Relaxed structures from a DFT study of Sn substituting for Al at the (101)[010] symmetric tilt grain boundary in θ-CuAl2

They can include metastable forms and reference structures, such as a clean host or a free molecule. Learned potentials proposed many of the starting structures, and made any amorphous part.

A periodic cell (Al111Cu56Sn), relaxed in r2SCAN with the first 28 atoms held:
168
Lattice="9.0021 -3.8423 0 6.0014 7.6847 0 0 0 26.5595" pbc="T T T"
Cu 6.043 -1.487 0
Al 4.078 0.1 0
Al 10.079 0.101 0
Al 1.006 0.968 0
Al 7.007 0.969 0
Cu 3.042 2.355 0
Cu 9.043 2.356 0
Al 7.079 3.943 0
Al 13.08 3.943 0
Al 4.006 4.811 0
Al 10.007 4.811 0
Cu 6.042 6.198 0
Al 8.067 -1.391 1.569
Al 5.066 2.451 1.569
Al 11.068 2.452 1.569
Al 8.067 6.294 1.569
Cu 8.968 -3.787 1.955
Cu 5.968 0.055 1.955
Cu 11.969 0.055 1.955
Cu 8.968 3.897 1.955
Cu 8.968 -3.787 24.604
Cu 5.968 0.055 24.604
Cu 11.969 0.055 24.604
Cu 8.968 3.897 24.604
Al 8.067 -1.391 24.991
Al 5.066 2.451 24.991
Al 11.068 2.452 24.991
Al 8.067 6.294 24.991
Al 2.099 1.589 2.364
Al 8.102 1.589 2.365
Al 5.099 5.432 2.365
Al 11.103 5.431 2.364
Al 3.967 0.081 3.498
Al 9.968 0.081 3.499
Al 6.967 3.924 3.499
Al 12.969 3.924 3.501
Cu 9.002 -2.254 3.809
Cu 6.002 1.591 3.806
Cu 12.003 1.589 3.809
Cu 9.003 5.431 3.806
Al 6.959 -0.757 4.169
Al 3.959 3.086 4.17
Al 9.96 3.086 4.17
Al 6.959 6.926 4.169
Al 2.049 1.588 5.353
Al 8.049 1.593 5.356
Al 5.048 5.432 5.359
Al 11.05 5.431 5.359
Cu 3.003 -0.761 5.689
Cu 9.004 -0.758 5.691
Cu 6.005 3.086 5.69
Cu 12.007 3.084 5.692
Al 8.057 -3.106 6.034
Al 5.052 0.741 6.024
Al 11.055 0.742 6.032
Al 8.052 4.585 6.03
Al 6.959 -0.754 7.216
Al 3.963 3.089 7.219
Al 9.962 3.096 7.223
Al 6.966 6.929 7.231
Cu 3.01 0.744 7.557
Cu 9.012 0.755 7.559
Cu 6.01 4.592 7.565
Cu 12.013 4.588 7.565
Al 3.963 -1.605 7.9
Al 9.963 -1.605 7.883
Al 12.965 2.237 7.901
Al 6.974 2.254 7.895
Al 5.078 0.733 9.038
Al 8.052 -3.108 9.084
Al 11.044 0.75 9.084
Al 8.057 4.597 9.094
Cu 3.01 2.246 9.435
Cu 9.013 2.26 9.448
Cu 6.014 -1.602 9.452
Cu 6.009 6.082 9.457
Al 8.022 -0.055 9.735
Al 2.055 -0.09 9.763
Al 5.06 3.745 9.755
Al 11.045 3.756 9.76
Al 9.852 -1.593 10.789
Al 3.92 -1.59 10.908
Al 6.933 2.253 10.913
Al 12.92 2.261 10.908
Cu 6.076 -0.078 11.321
Cu 3.057 3.816 11.277
Cu 9.053 3.784 11.321
Cu 6.059 7.617 11.321
Al 4.13 1.451 11.556
Al 6.924 -2.484 11.693
Al 9.955 1.407 11.696
Al 6.974 5.228 11.686
Cu 8.868 -2.412 13.29
Al 5.018 -0.967 13.284
Al 1.855 -0.255 13.344
Al 7.923 -0.111 13.305
Cu 5.982 1.476 13.29
Cu 11.996 1.469 13.285
Sn 2.145 2.572 13.276
Al 14.036 2.828 13.287
Al 8.038 2.852 13.286
Al 10.952 3.72 13.298
Al 5.044 3.767 13.336
Cu 9.005 5.304 13.287
Al 6.917 -2.49 14.881
Al 9.95 1.397 14.874
Al 6.963 5.208 14.899
Al 4.082 1.397 15
Cu 6.068 -0.077 15.257
Cu 3.054 3.807 15.289
Cu 9.052 3.783 15.254
Cu 6.043 7.615 15.264
Al 3.918 -1.591 15.659
Al 6.928 2.254 15.655
Al 12.917 2.258 15.66
Al 9.851 -1.589 15.768
Al 2.051 -0.092 16.798
Al 8.022 -0.055 16.828
Al 5.057 3.743 16.807
Al 11.047 3.753 16.805
Cu 6.012 -1.601 17.119
Cu 3.008 2.244 17.13
Cu 9.013 2.259 17.121
Cu 6.007 6.082 17.121
Al 8.048 -3.105 17.49
Al 5.072 0.737 17.526
Al 11.042 0.749 17.482
Al 8.054 4.596 17.48
Al 3.964 -1.602 18.668
Al 9.965 -1.601 18.683
Al 12.965 2.237 18.668
Al 6.975 2.255 18.672
Cu 3.006 0.743 19.006
Cu 9.01 0.753 19.005
Cu 6.006 4.589 19.002
Cu 12.01 4.587 19.001
Al 3.964 3.087 19.347
Al 9.965 3.093 19.345
Al 6.967 6.927 19.338
Al 6.96 -0.754 19.352
Al 8.052 -3.104 20.531
Al 5.047 0.741 20.54
Al 11.051 0.742 20.532
Al 8.048 4.585 20.534
Cu 3.003 -0.76 20.876
Cu 9.004 -0.757 20.874
Cu 6.005 3.085 20.875
Cu 12.007 3.084 20.874
Al 2.045 1.586 21.209
Al 8.045 1.589 21.208
Al 5.044 5.429 21.205
Al 11.046 5.428 21.205
Al 6.96 -0.758 22.391
Al 3.96 3.085 22.391
Al 9.962 3.085 22.39
Al 6.96 6.926 22.392
Cu 9 -2.255 22.753
Cu 6 1.589 22.756
Cu 12.001 1.588 22.754
Cu 9 5.43 22.756
Al 3.965 0.08 23.068
Al 9.967 0.079 23.066
Al 6.964 3.924 23.068
Al 12.966 3.924 23.066
Al 2.098 1.587 24.198
Al 8.101 1.586 24.198
Al 5.099 5.429 24.199
Al 11.101 5.429 24.199

A slab (Al111Cu56Sn), relaxed in r2SCAN with the first 28 atoms held:
168
Lattice="9.0021 -3.8423 0 6.0014 7.6847 0 0 0 38.04" pbc="T T F"
Cu 5.957 0.001 16.125
Cu 11.958 0.001 16.125
Cu 8.958 3.843 16.125
Cu 14.96 3.843 16.125
Al 8.061 -1.443 16.526
Al 5.061 2.399 16.526
Al 11.062 2.399 16.526
Al 8.061 6.241 16.526
Cu 6.03 -1.553 18.077
Al 4.078 0.04 18.078
Al 10.079 0.041 18.078
Al 1.004 0.894 18.084
Al 7.005 0.895 18.084
Cu 3.03 2.289 18.077
Cu 9.031 2.29 18.077
Al 7.079 3.883 18.078
Al 13.08 3.883 18.078
Al 4.005 4.737 18.084
Al 10.006 4.737 18.084
Cu 6.03 6.132 18.077
Al 8.042 -1.456 19.645
Al 5.041 2.386 19.645
Al 11.043 2.386 19.645
Al 8.042 6.228 19.645
Cu 5.951 -0.002 20.035
Cu 11.953 -0.001 20.035
Cu 8.952 3.841 20.035
Cu 14.954 3.84 20.035
Al 7.317 -2.098 6.498
Al 4.315 1.745 6.497
Al 10.317 1.745 6.497
Al 7.317 5.59 6.496
Cu 5.971 -0.025 6.761
Cu 11.973 -0.025 6.76
Cu 8.972 3.818 6.76
Cu 14.973 3.818 6.76
Al 3.993 -1.566 7.144
Al 9.995 -1.567 7.143
Al 6.994 2.275 7.144
Al 12.995 2.276 7.143
Al 2.011 -0.077 8.303
Al 8.013 -0.078 8.303
Al 5.012 3.765 8.303
Al 11.013 3.764 8.303
Cu 5.999 -1.619 8.652
Cu 2.998 2.224 8.652
Cu 8.999 2.224 8.652
Cu 5.998 6.066 8.652
Al 8.017 -3.144 9.006
Al 5.016 0.699 9.006
Al 11.017 0.699 9.005
Al 8.016 4.542 9.005
Al 3.956 -1.642 10.178
Al 9.958 -1.642 10.178
Al 6.957 2.2 10.178
Al 12.958 2.199 10.179
Cu 2.981 0.692 10.527
Cu 8.982 0.692 10.528
Cu 5.981 4.534 10.528
Cu 11.983 4.534 10.528
Al 6.946 -0.801 10.854
Al 3.945 3.04 10.854
Al 9.947 3.04 10.855
Al 6.946 6.883 10.854
Al 8.028 -3.156 12.045
Al 5.027 0.687 12.045
Al 11.029 0.687 12.045
Al 8.028 4.529 12.044
Cu 2.983 -0.811 12.394
Cu 8.985 -0.812 12.395
Cu 5.984 3.031 12.396
Cu 11.986 3.031 12.396
Al 2.025 1.538 12.719
Al 8.027 1.538 12.72
Al 5.026 5.381 12.72
Al 11.027 5.38 12.72
Al 6.941 -0.813 13.909
Al 3.939 3.029 13.908
Al 9.941 3.029 13.909
Al 6.941 6.871 13.909
Cu 8.983 -2.309 14.269
Cu 5.982 1.533 14.27
Cu 11.984 1.533 14.27
Cu 8.983 5.375 14.269
Al 3.949 0.021 14.589
Al 9.951 0.02 14.591
Al 6.95 3.863 14.591
Al 12.952 3.863 14.591
Al 2.083 1.531 15.72
Al 8.085 1.532 15.72
Al 5.084 5.374 15.72
Al 11.084 5.375 15.719
Al 2.079 1.533 20.45
Al 5.078 5.376 20.45
Al 8.08 1.533 20.451
Al 11.079 5.376 20.451
Al 3.943 0.029 21.58
Al 9.947 0.026 21.575
Al 6.946 3.872 21.576
Al 12.947 3.87 21.573
Cu 8.982 -2.309 21.892
Cu 5.98 1.534 21.895
Cu 11.981 1.533 21.893
Cu 8.981 5.379 21.893
Al 3.938 3.03 22.248
Al 6.942 -0.812 22.25
Al 9.94 3.033 22.252
Al 6.944 6.877 22.25
Al 2.031 1.537 23.44
Al 8.033 1.534 23.439
Al 5.032 5.374 23.433
Al 11.033 5.377 23.433
Cu 2.986 -0.81 23.783
Cu 8.986 -0.812 23.774
Cu 5.981 3.029 23.775
Cu 11.987 3.024 23.774
Al 8.033 -3.155 24.117
Al 5.026 0.694 24.126
Al 11.036 0.68 24.119
Al 8.031 4.528 24.115
Al 6.948 -0.807 25.307
Al 3.941 3.036 25.324
Al 9.946 3.032 25.305
Al 6.948 6.875 25.305
Cu 8.991 0.684 25.646
Cu 5.987 4.531 25.638
Cu 11.987 4.532 25.629
Cu 2.983 0.696 25.654
Al 3.953 -1.655 25.99
Al 9.953 -1.651 25.985
Al 6.952 2.189 25.985
Al 12.945 2.185 25.991
Al 8.042 -3.148 27.154
Al 5.037 0.7 27.166
Al 11.037 0.685 27.187
Al 8.044 4.534 27.163
Cu 6.009 -1.653 27.496
Cu 2.993 2.191 27.536
Cu 9.003 2.183 27.504
Cu 6.007 6.033 27.498
Al 5.031 3.692 27.849
Al 11.037 3.693 27.836
Al 2.035 -0.154 27.856
Al 8.063 -0.179 27.866
Al 3.977 -1.659 29.028
Al 6.974 2.189 29.028
Al 12.982 2.205 29.019
Al 9.996 -1.64 29.105
Cu 5.979 -0.121 29.357
Cu 2.991 3.722 29.409
Cu 9.001 3.706 29.372
Cu 5.998 7.559 29.366
Al 6.981 -2.431 29.708
Al 3.972 1.412 29.749
Al 9.985 1.412 29.719
Al 7.008 5.257 29.709
Al 5.049 3.775 30.819
Al 2.002 -0.113 30.868
Al 7.933 -0.077 30.876
Al 11.009 3.785 30.868
Cu 8.988 -2.412 31.275
Cu 6.008 1.472 31.269
Cu 12.063 1.52 31.253
Cu 9.033 5.295 31.272
Al 4.682 -0.608 31.531
Al 7.683 3.238 31.533
Al 13.695 3.245 31.546
Sn 10.588 -0.498 31.903

A slab (Al111Cu56Sn), relaxed in r2SCAN with the first 28 atoms held:
168
Lattice="9.0021 -3.8423 0 6.0014 7.6847 0 0 0 38.04" pbc="T T F"
Cu 5.957 0.001 16.125
Cu 11.958 0.001 16.125
Cu 8.958 3.843 16.125
Cu 14.96 3.843 16.125
Al 8.061 -1.443 16.526
Al 5.061 2.399 16.526
Al 11.062 2.399 16.526
Al 8.061 6.241 16.526
Cu 6.03 -1.553 18.077
Al 4.078 0.04 18.078
Al 10.079 0.041 18.078
Al 1.004 0.894 18.084
Al 7.005 0.895 18.084
Cu 3.03 2.289 18.077
Cu 9.031 2.29 18.077
Al 7.079 3.883 18.078
Al 13.08 3.883 18.078
Al 4.005 4.737 18.084
Al 10.006 4.737 18.084
Cu 6.03 6.132 18.077
Al 8.042 -1.456 19.645
Al 5.041 2.386 19.645
Al 11.043 2.386 19.645
Al 8.042 6.228 19.645
Cu 5.951 -0.002 20.035
Cu 11.953 -0.001 20.035
Cu 8.952 3.841 20.035
Cu 14.954 3.84 20.035
Al 7.315 -2.093 6.498
Al 4.314 1.748 6.496
Al 10.314 1.747 6.498
Al 7.314 5.59 6.498
Cu 5.969 -0.022 6.76
Cu 11.971 -0.023 6.761
Cu 8.97 3.819 6.76
Cu 14.97 3.82 6.762
Al 3.991 -1.565 7.143
Al 9.993 -1.565 7.144
Al 6.992 2.277 7.143
Al 12.992 2.276 7.146
Al 2.009 -0.076 8.303
Al 8.01 -0.075 8.304
Al 5.01 3.766 8.304
Al 11.01 3.767 8.304
Cu 5.996 -1.617 8.652
Cu 2.995 2.225 8.652
Cu 8.997 2.225 8.653
Cu 5.996 6.067 8.653
Al 8.014 -3.142 9.007
Al 5.013 0.701 9.005
Al 11.015 0.701 9.006
Al 8.014 4.542 9.006
Al 3.954 -1.641 10.178
Al 9.956 -1.641 10.179
Al 6.954 2.201 10.178
Al 12.956 2.201 10.179
Cu 2.978 0.693 10.527
Cu 8.98 0.693 10.528
Cu 5.979 4.535 10.529
Cu 11.98 4.535 10.527
Al 6.943 -0.801 10.855
Al 3.944 3.041 10.855
Al 9.945 3.042 10.855
Al 6.944 6.884 10.855
Al 8.026 -3.154 12.044
Al 5.025 0.688 12.044
Al 11.027 0.688 12.044
Al 8.026 4.53 12.045
Cu 2.982 -0.81 12.395
Cu 8.983 -0.81 12.397
Cu 5.983 3.031 12.396
Cu 11.984 3.032 12.396
Al 2.023 1.538 12.719
Al 8.025 1.539 12.72
Al 5.024 5.381 12.72
Al 11.025 5.381 12.719
Al 6.939 -0.813 13.909
Al 3.938 3.029 13.908
Al 9.94 3.029 13.909
Al 6.939 6.871 13.909
Cu 8.982 -2.309 14.27
Cu 5.981 1.533 14.27
Cu 11.983 1.533 14.27
Cu 8.982 5.376 14.27
Al 3.948 0.021 14.59
Al 9.95 0.021 14.592
Al 6.949 3.863 14.591
Al 12.951 3.864 14.591
Al 2.082 1.532 15.72
Al 8.084 1.532 15.72
Al 5.083 5.375 15.72
Al 11.085 5.375 15.719
Al 2.081 1.532 20.452
Al 8.082 1.532 20.45
Al 5.079 5.377 20.453
Al 11.082 5.375 20.452
Al 3.948 0.025 21.577
Al 9.948 0.03 21.578
Al 6.949 3.87 21.579
Al 12.949 3.871 21.58
Cu 8.983 -2.309 21.892
Cu 5.983 1.535 21.888
Cu 11.983 1.534 21.896
Cu 8.985 5.373 21.896
Al 6.944 6.873 22.247
Al 6.94 -0.812 22.252
Al 3.941 3.029 22.252
Al 9.945 3.029 22.252
Al 2.032 1.529 23.433
Al 8.037 1.533 23.435
Al 5.035 5.376 23.433
Al 11.039 5.374 23.443
Cu 2.989 -0.823 23.777
Cu 8.987 -0.813 23.774
Cu 5.992 3.027 23.773
Cu 11.989 3.03 23.784
Al 8.037 -3.158 24.123
Al 5.038 0.683 24.112
Al 11.033 0.687 24.124
Al 8.043 4.519 24.127
Al 6.95 -0.807 25.32
Al 3.953 3.029 25.295
Al 9.953 3.029 25.331
Al 6.948 6.877 25.31
Cu 2.994 0.678 25.631
Cu 8.983 0.69 25.645
Cu 5.991 4.534 25.636
Cu 11.997 4.535 25.654
Al 3.96 -1.656 25.998
Al 9.952 -1.658 25.978
Al 6.951 2.188 25.989
Al 12.956 2.187 25.989
Al 8.048 -3.138 27.181
Al 5.053 0.692 27.172
Al 11.028 0.686 27.159
Al 8.044 4.532 27.178
Cu 6.01 -1.653 27.531
Cu 3.006 2.175 27.482
Cu 8.998 2.178 27.537
Cu 6.002 6.034 27.507
Al 5.04 3.683 27.838
Al 2.037 -0.161 27.851
Al 8.041 -0.151 27.875
Al 11.028 3.685 27.86
Al 3.981 -1.658 29.044
Al 9.976 -1.671 29.02
Al 12.964 2.178 29.02
Al 6.958 2.203 29.057
Cu 2.993 3.711 29.328
Cu 6.003 -0.111 29.397
Cu 8.979 3.699 29.411
Cu 5.985 7.558 29.386
Al 3.98 1.402 29.702
Al 6.959 5.261 29.725
Al 6.992 -2.423 29.764
Al 9.941 1.328 29.761
Al 2.014 -0.094 30.903
Al 11.009 3.724 30.86
Al 4.958 3.793 30.917
Cu 9.078 -2.462 31.334
Sn 7.998 -0.085 31.348
Cu 11.974 1.412 31.266
Cu 5.945 1.521 31.322
Cu 9.024 5.31 31.275
Al 11.073 -0.964 31.515
Al 4.686 -0.621 31.533
Al 13.668 3.172 31.525
Al 7.597 3.328 31.561

A slab (Al111Cu56Sn), relaxed in r2SCAN with the first 28 atoms held:
168
Lattice="9.0021 -3.8423 0 6.0014 7.6847 0 0 0 38.04" pbc="T T F"
Cu 5.957 0.001 16.125
Cu 11.958 0.001 16.125
Cu 8.958 3.843 16.125
Cu 14.96 3.843 16.125
Al 8.061 -1.443 16.526
Al 5.061 2.399 16.526
Al 11.062 2.399 16.526
Al 8.061 6.241 16.526
Cu 6.03 -1.553 18.077
Al 4.078 0.04 18.078
Al 10.079 0.041 18.078
Al 1.004 0.894 18.084
Al 7.005 0.895 18.084
Cu 3.03 2.289 18.077
Cu 9.031 2.29 18.077
Al 7.079 3.883 18.078
Al 13.08 3.883 18.078
Al 4.005 4.737 18.084
Al 10.006 4.737 18.084
Cu 6.03 6.132 18.077
Al 8.042 -1.456 19.645
Al 5.041 2.386 19.645
Al 11.043 2.386 19.645
Al 8.042 6.228 19.645
Cu 5.951 -0.002 20.035
Cu 11.953 -0.001 20.035
Cu 8.952 3.841 20.035
Cu 14.954 3.84 20.035
Al 7.316 -2.095 6.497
Al 4.315 1.747 6.497
Al 10.315 1.745 6.498
Al 7.315 5.589 6.498
Cu 5.97 -0.024 6.761
Cu 11.971 -0.024 6.761
Cu 8.97 3.818 6.761
Cu 14.971 3.819 6.761
Al 3.992 -1.566 7.143
Al 9.993 -1.566 7.144
Al 6.992 2.276 7.144
Al 12.994 2.276 7.145
Al 2.01 -0.077 8.304
Al 8.011 -0.077 8.304
Al 5.011 3.765 8.304
Al 11.011 3.765 8.304
Cu 5.997 -1.618 8.652
Cu 2.996 2.224 8.653
Cu 8.998 2.224 8.653
Cu 5.997 6.067 8.653
Al 8.015 -3.143 9.006
Al 5.014 0.7 9.005
Al 11.016 0.7 9.006
Al 8.015 4.542 9.006
Al 3.955 -1.642 10.179
Al 9.956 -1.642 10.179
Al 6.955 2.2 10.179
Al 12.957 2.2 10.179
Cu 2.979 0.692 10.528
Cu 8.98 0.692 10.529
Cu 5.98 4.535 10.529
Cu 11.981 4.535 10.528
Al 6.944 -0.801 10.855
Al 3.944 3.04 10.855
Al 9.945 3.041 10.855
Al 6.944 6.884 10.855
Al 8.027 -3.155 12.045
Al 5.026 0.687 12.045
Al 11.028 0.687 12.044
Al 8.027 4.53 12.045
Cu 2.983 -0.811 12.396
Cu 8.984 -0.811 12.396
Cu 5.983 3.031 12.396
Cu 11.984 3.031 12.396
Al 2.024 1.538 12.719
Al 8.025 1.538 12.72
Al 5.025 5.381 12.72
Al 11.026 5.381 12.72
Al 6.939 -0.814 13.909
Al 3.938 3.029 13.908
Al 9.94 3.029 13.909
Al 6.94 6.871 13.909
Cu 8.983 -2.309 14.27
Cu 5.981 1.533 14.27
Cu 11.983 1.533 14.27
Cu 8.983 5.375 14.27
Al 3.948 0.021 14.591
Al 9.95 0.021 14.591
Al 6.95 3.863 14.591
Al 12.951 3.863 14.591
Al 2.083 1.532 15.72
Al 8.084 1.532 15.72
Al 5.084 5.375 15.72
Al 11.085 5.374 15.719
Al 8.08 1.534 20.45
Al 5.077 5.378 20.45
Al 2.078 1.533 20.452
Al 11.081 5.374 20.451
Al 3.948 0.026 21.575
Al 9.946 0.03 21.578
Al 6.945 3.873 21.576
Al 12.949 3.871 21.576
Cu 8.98 -2.305 21.891
Cu 5.983 1.537 21.889
Cu 11.982 1.535 21.894
Cu 8.982 5.374 21.892
Al 6.943 -0.808 22.25
Al 9.942 3.03 22.25
Al 6.942 6.876 22.246
Al 3.941 3.031 22.251
Al 2.028 1.533 23.429
Al 8.035 1.536 23.445
Al 5.034 5.379 23.43
Al 11.036 5.376 23.431
Cu 2.985 -0.817 23.771
Cu 8.987 -0.807 23.778
Cu 5.989 3.031 23.772
Cu 11.985 3.03 23.777
Al 8.034 -3.153 24.116
Al 5.032 0.688 24.11
Al 11.028 0.691 24.123
Al 8.041 4.524 24.126
Al 6.944 -0.805 25.301
Al 3.95 3.038 25.293
Al 9.955 3.031 25.332
Al 6.948 6.88 25.305
Cu 2.987 0.69 25.627
Cu 5.993 4.541 25.637
Cu 11.993 4.536 25.636
Cu 8.985 0.694 25.663
Al 3.953 -1.652 25.98
Al 9.946 -1.651 25.985
Al 6.947 2.195 25.995
Al 12.968 2.2 25.98
Al 8.047 -3.148 27.168
Al 5.037 0.695 27.153
Al 11.052 0.709 27.151
Al 8.042 4.54 27.17
Cu 5.996 -1.653 27.501
Cu 2.995 2.194 27.481
Cu 8.998 2.195 27.542
Cu 6.015 6.04 27.513
Al 2.047 -0.153 27.843
Al 5.023 3.706 27.825
Al 8.018 -0.164 27.852
Al 11.048 3.698 27.859
Al 9.985 -1.679 29.03
Al 3.975 -1.634 29.034
Al 6.912 2.221 29.037
Al 13.003 2.2 29.049
Cu 3.014 3.722 29.337
Cu 6.003 -0.117 29.367
Cu 8.974 3.756 29.391
Cu 6.015 7.56 29.395
Al 7.024 -2.426 29.711
Al 3.991 1.386 29.689
Al 6.956 5.261 29.75
Sn 9.824 1.298 30.025
Al 2.022 -0.093 30.93
Al 4.981 3.737 30.921
Al 11.04 3.82 30.905
Al 7.825 -0.227 31.149
Cu 9.073 -2.367 31.302
Cu 12.101 1.429 31.322
Cu 6.006 1.46 31.303
Cu 9.028 5.322 31.288
Al 4.767 -0.677 31.543
Al 2.217 2.751 31.549
Al 7.599 3.313 31.573
Al 13.702 3.257 31.554
